Relaxed surfaces of ScSbS3 (R-3m)

Miller indices refer to the conventional cell with roughly a = 3.8 Å, c = 55.1 Å. A slab's termination, or an adsorbate's site, needn't be the most stable one. Unless it was free, the lattice is the bulk crystal's, which may come from another functional.

A (0001) slab (6 S, 2 Sb and 2 Sc atoms), relaxed in r2SCAN+D4:
10
Lattice="3.8082 0 0 -1.9041 3.298 0 0 0 30.322" pbc="T T F"
S 0 0 7.452
Sb 0 2.199 8.891
S 1.904 1.099 10.776
Sc 0 0 12.432
S 0 2.199 13.589
S 1.904 1.099 16.733
Sc 0 0 17.89
S 0 2.199 19.546
Sb 1.904 1.099 21.431
S 0 0 22.87

A (0001) slab (6 S, 2 Sb and 2 Sc atoms), relaxed in r2SCAN+D4:
10
Lattice="3.8082 0 0 -1.9041 3.298 0 0 0 30.1467" pbc="T T F"
S 0 0 7.438
Sc 0 2.199 8.595
S 1.904 1.099 10.256
Sb 0 0 12.136
S 0 2.199 13.576
S 1.904 1.099 16.571
Sb 0 0 18.011
S 0 2.199 19.891
Sc 1.904 1.099 21.551
S 0 0 22.709
